Relaxed structures: Mg3Pt2Sn2

In Mg3Pt2Sn2, one Mg atom in 18 (11-fold site) was replaced by Cu or Ag. All runs used one cell of 42 atoms, in which the atoms and the lattice relaxed.

Mg3Pt2Sn2 (P63/mmc), relaxed in r2SCAN:
{"group": "P6_3/mmc", "cell": {"a": 4.479, "c": 16.172}, "sites": [["Mg", "2d", "1/3", "2/3", 0.75], ["Mg", "4e", 0, 0, 0.163], ["Pt", "2a", 0, 0, 0], ["Pt", "2c", "1/3", "2/3", 0.25], ["Sn", "4f", "1/3", "2/3", 0.0684]]}

Mg3Pt2Sn2 (P63/mmc), relaxed in PBEsol:
{"group": "P6_3/mmc", "cell": {"a": 4.467, "c": 16.124}, "sites": [["Mg", "2c", "1/3", "2/3", 0.25], ["Mg", "4e", 0, 0, 0.163], ["Pt", "2a", 0, 0, 0], ["Pt", "2d", "1/3", "2/3", 0.75], ["Sn", "4f", "1/3", "2/3", 0.5678]]}

Cu substituting for Mg (11-fold site) in Mg3Pt2Sn2 (P63/mmc), 1 in 18, relaxed in r2SCAN:
{"group": "P31m", "cell": {"a": 7.729, "c": 16.111}, "sites": [["Cu", "1a", 0, 0, 0.8338], ["Mg", "1a", 0, 0, 0.1612], ["Mg", "1a", 0, 0, 0.3373], ["Mg", "1a", 0, 0, 0.6673], ["Mg", "2b", "1/3", "2/3", 0.1616], ["Mg", "2b", "1/3", "2/3", 0.3367], ["Mg", "2b", "1/3", "2/3", 0.6644], ["Mg", "2b", "1/3", "2/3", 0.8369], ["Mg", "3c", 0, 0.3331, 0.2489], ["Mg", "3c", 0, 0.6835, 0.7624], ["Pt", "1a", 0, 0, 0.5017], ["Pt", "1a", 0, 0, 0.9987], ["Pt", "2b", "1/3", "2/3", 0.5003], ["Pt", "2b", "1/3", "2/3", 0.998], ["Pt", "3c", 0, 0.3472, 0.7475], ["Pt", "3c", 0, 0.6664, 0.2493], ["Sn", "3c", 0, 0.3232, 0.9256], ["Sn", "3c", 0, 0.3338, 0.5691], ["Sn", "3c", 0, 0.6653, 0.0663], ["Sn", "3c", 0, 0.6668, 0.4323]]}

Cu substituting for Mg (11-fold site) in Mg3Pt2Sn2 (P63/mmc), 1 in 18, relaxed in PBEsol:
{"group": "P31m", "cell": {"a": 7.707, "c": 16.064}, "sites": [["Cu", "1a", 0, 0, 0.8339], ["Mg", "1a", 0, 0, 0.1611], ["Mg", "1a", 0, 0, 0.3372], ["Mg", "1a", 0, 0, 0.6677], ["Mg", "2b", "1/3", "2/3", 0.1615], ["Mg", "2b", "1/3", "2/3", 0.3366], ["Mg", "2b", "1/3", "2/3", 0.6644], ["Mg", "2b", "1/3", "2/3", 0.8366], ["Mg", "3c", 0, 0.3167, 0.7634], ["Mg", "3c", 0, 0.667, 0.2488], ["Pt", "1a", 0, 0, 0.5018], ["Pt", "1a", 0, 0, 0.9982], ["Pt", "2b", "1/3", "2/3", 0.5002], ["Pt", "2b", "1/3", "2/3", 0.9978], ["Pt", "3c", 0, 0.3336, 0.2493], ["Pt", "3c", 0, 0.653, 0.7474], ["Sn", "3c", 0, 0.3332, 0.4329], ["Sn", "3c", 0, 0.3347, 0.0655], ["Sn", "3c", 0, 0.6663, 0.5687], ["Sn", "3c", 0, 0.6766, 0.9261]]}

Ag substituting for Mg (11-fold site) in Mg3Pt2Sn2 (P63/mmc), 1 in 18, relaxed in r2SCAN:
{"group": "P31m", "cell": {"a": 7.741, "c": 16.193}, "sites": [["Ag", "1a", 0, 0, 0.1672], ["Mg", "1a", 0, 0, 0.3367], ["Mg", "1a", 0, 0, 0.6625], ["Mg", "1a", 0, 0, 0.8362], ["Mg", "2b", "1/3", "2/3", 0.163], ["Mg", "2b", "1/3", "2/3", 0.3366], ["Mg", "2b", "1/3", "2/3", 0.6631], ["Mg", "2b", "1/3", "2/3", 0.8375], ["Mg", "3c", 0, 0.3193, 0.242], ["Mg", "3c", 0, 0.6667, 0.7502], ["Pt", "1a", 0, 0, 0.4996], ["Pt", "1a", 0, 0, 0.9959], ["Pt", "2b", "1/3", "2/3", 0.0008], ["Pt", "2b", "1/3", "2/3", 0.5003], ["Pt", "3c", 0, 0.3336, 0.7501], ["Pt", "3c", 0, 0.6512, 0.2544], ["Sn", "3c", 0, 0.3334, 0.5682], ["Sn", "3c", 0, 0.3344, 0.9319], ["Sn", "3c", 0, 0.6656, 0.4321], ["Sn", "3c", 0, 0.6723, 0.0709]]}

Ag substituting for Mg (11-fold site) in Mg3Pt2Sn2 (P63/mmc), 1 in 18, relaxed in PBEsol:
{"group": "P31m", "cell": {"a": 7.719, "c": 16.138}, "sites": [["Ag", "1a", 0, 0, 0.8329], ["Mg", "1a", 0, 0, 0.1637], ["Mg", "1a", 0, 0, 0.3374], ["Mg", "1a", 0, 0, 0.6639], ["Mg", "2b", "1/3", "2/3", 0.1624], ["Mg", "2b", "1/3", "2/3", 0.3368], ["Mg", "2b", "1/3", "2/3", 0.6635], ["Mg", "2b", "1/3", "2/3", 0.8368], ["Mg", "3c", 0, 0.3196, 0.7588], ["Mg", "3c", 0, 0.6667, 0.2497], ["Pt", "1a", 0, 0, 0.0037], ["Pt", "1a", 0, 0, 0.5005], ["Pt", "2b", "1/3", "2/3", 0.4997], ["Pt", "2b", "1/3", "2/3", 0.9989], ["Pt", "3c", 0, 0.3336, 0.2499], ["Pt", "3c", 0, 0.6519, 0.7456], ["Sn", "3c", 0, "1/3", 0.4324], ["Sn", "3c", 0, 0.3344, 0.0674], ["Sn", "3c", 0, 0.6657, 0.5674], ["Sn", "3c", 0, 0.6729, 0.9293]]}
